Relaxed structures from a DFT study of RuCp2 adsorbed on Si(100)-(2×1), with one Cl on each dimer atom

They can include metastable forms and reference structures, such as a clean host or a free molecule. Learned potentials proposed many of the starting structures, and made any amorphous part.

A slab (C10Cl8H26RuSi56), relaxed in r2SCAN+rVV10 with the first 32 atoms held:
101
Lattice="10.8715 0 0 0 10.8715 0 0 0 32" pbc="T T F"
H 0.805 0.805 5.004
H 6.24 0.804 5
H 1.913 1.913 5.004
H 7.35 1.914 5
H 3.523 3.523 5.004
H 8.958 3.522 5
H 4.63 4.63 5.004
H 10.068 4.632 5
H 0.804 6.24 5
H 6.241 6.241 5.004
H 7.348 7.348 5.004
H 1.914 7.35 5
H 3.522 8.958 5
H 8.959 8.959 5.004
H 4.632 10.068 5
H 10.066 10.066 5.004
Si 0 0 5.927
Si 5.436 0 5.927
Si 2.718 2.718 5.927
Si 8.154 2.718 5.927
Si 0 5.436 5.927
Si 5.436 5.436 5.927
Si 2.718 8.154 5.927
Si 8.154 8.154 5.927
Si 4.077 1.359 7.286
Si 9.513 1.359 7.286
Si 1.359 4.077 7.286
Si 6.795 4.077 7.286
Si 4.077 6.795 7.286
Si 9.513 6.795 7.286
Si 1.359 9.513 7.286
Si 6.795 9.513 7.286
Si 8.133 0.021 8.643
Si 5.458 2.696 8.642
Si 10.851 2.738 8.643
Si 8.175 5.414 8.643
Si 2.697 5.458 8.642
Si 0.023 8.132 8.643
Si 5.414 8.175 8.642
Si 2.74 10.849 8.643
Si 1.359 1.357 9.924
Si 4.077 4.077 9.921
Si 6.793 6.793 9.921
Si 9.514 9.512 9.923
Si 6.795 1.358 10.076
Si 9.513 4.075 10.076
Si 1.36 6.795 10.077
Si 4.076 9.511 10.077
Si 2.719 2.718 11.242
Si 5.435 5.435 11.245
Si 8.152 8.152 11.241
Si 0.002 10.869 11.248
Si 8.154 2.716 11.473
Si 0.002 5.434 11.471
Si 2.719 8.152 11.477
Si 5.436 10.87 11.471
Si 9.579 1.293 12.726
Si 4.012 1.423 12.72
Si 1.425 4.01 12.723
Si 6.731 4.141 12.724
Si 4.144 6.727 12.729
Si 9.446 6.858 12.718
Si 6.859 9.444 12.723
Si 1.295 9.576 12.731
Si 2.218 0.507 13.938
Si 0.504 2.215 13.937
Si 4.936 3.215 13.935
Si 3.225 4.924 13.936
Si 7.653 5.937 13.935
Si 5.943 7.648 13.94
Si 10.362 8.653 13.933
Si 8.654 10.367 13.934
Cl 2.711 0.031 15.881
Cl 0.011 2.709 15.876
Cl 5.436 2.717 15.87
Cl 2.737 5.406 15.877
Cl 8.153 5.437 15.87
Cl 5.452 8.136 15.88
Cl 10.837 8.158 15.874
Cl 8.158 10.86 15.872
H 2.643 8.178 17.009
H 0.066 10.799 17.252
C 2.676 8.137 18.085
C 0.115 10.723 18.326
H 1.153 6.569 18.578
H 4.244 9.653 18.598
H 9.459 9.152 18.787
H 1.678 1.36 18.865
C 1.888 7.284 18.917
C 3.525 8.918 18.927
C 10.204 9.849 19.14
C 0.97 0.61 19.182
Ru 1.443 9.363 19.401
C 2.249 7.539 20.275
C 3.26 8.549 20.281
C 0.715 0.206 20.529
C 10.575 10.069 20.503
H 1.835 7.053 21.144
H 3.743 8.958 21.155
H 1.2 0.594 21.41
H 10.162 9.564 21.363

A slab (C10Cl8H26RuSi56), relaxed in r2SCAN+rVV10 with the first 32 atoms held:
101
Lattice="10.8715 0 0 0 10.8715 0 0 0 32" pbc="T T F"
H 0.805 0.805 5.004
H 6.24 0.804 5
H 1.913 1.913 5.004
H 7.35 1.914 5
H 3.523 3.523 5.004
H 8.958 3.522 5
H 4.63 4.63 5.004
H 10.068 4.632 5
H 0.804 6.24 5
H 6.241 6.241 5.004
H 7.348 7.348 5.004
H 1.914 7.35 5
H 3.522 8.958 5
H 8.959 8.959 5.004
H 4.632 10.068 5
H 10.066 10.066 5.004
Si 0 0 5.927
Si 5.436 0 5.927
Si 2.718 2.718 5.927
Si 8.154 2.718 5.927
Si 0 5.436 5.927
Si 5.436 5.436 5.927
Si 2.718 8.154 5.927
Si 8.154 8.154 5.927
Si 4.077 1.359 7.286
Si 9.513 1.359 7.286
Si 1.359 4.077 7.286
Si 6.795 4.077 7.286
Si 4.077 6.795 7.286
Si 9.513 6.795 7.286
Si 1.359 9.513 7.286
Si 6.795 9.513 7.286
Si 8.132 0.022 8.643
Si 5.457 2.696 8.643
Si 10.85 2.74 8.643
Si 8.176 5.414 8.643
Si 2.696 5.457 8.643
Si 0.022 8.131 8.643
Si 5.415 8.176 8.643
Si 2.74 10.851 8.643
Si 1.36 1.36 9.924
Si 4.076 4.077 9.924
Si 6.796 6.795 9.922
Si 9.512 9.511 9.921
Si 6.794 1.359 10.076
Si 9.514 4.078 10.077
Si 1.358 6.794 10.077
Si 4.077 9.513 10.076
Si 2.717 2.719 11.248
Si 5.437 5.436 11.242
Si 8.154 8.154 11.246
Si 0 10.87 11.242
Si 5.436 0 11.473
Si 8.154 2.719 11.472
Si 0 5.436 11.477
Si 2.718 8.153 11.472
Si 9.577 1.292 12.72
Si 4.012 1.424 12.726
Si 1.424 4.012 12.732
Si 6.731 4.143 12.723
Si 4.144 6.731 12.721
Si 9.447 6.861 12.729
Si 6.86 9.448 12.725
Si 1.293 9.576 12.723
Si 2.214 0.501 13.935
Si 0.5 2.209 13.936
Si 4.935 3.222 13.936
Si 3.227 4.936 13.937
Si 7.647 5.941 13.939
Si 5.937 7.652 13.937
Si 10.367 8.661 13.939
Si 8.656 10.37 13.937
Cl 2.704 0.004 15.874
Cl 0.009 2.683 15.879
Cl 5.431 2.731 15.874
Cl 2.752 5.426 15.88
Cl 8.136 5.451 15.879
Cl 5.439 8.149 15.872
Cl 10.857 8.17 15.879
Cl 8.159 10.869 15.873
H 0.064 5.37 17.031
H 2.663 2.774 17.248
C 0.022 5.392 18.108
C 2.597 2.82 18.322
H 9.326 3.863 18.583
H 1.538 6.954 18.64
H 1.03 1.292 18.793
H 4.111 4.382 18.851
C 10.041 4.594 18.93
C 0.802 6.231 18.961
C 1.731 2.035 19.143
C 3.364 3.673 19.173
Ru 1.248 4.145 19.412
C 10.294 4.94 20.293
C 0.431 5.952 20.312
C 1.963 2.402 20.504
C 2.972 3.414 20.523
H 9.806 4.515 21.156
H 0.839 6.424 21.192
H 1.466 1.987 21.367
H 3.37 3.897 21.402
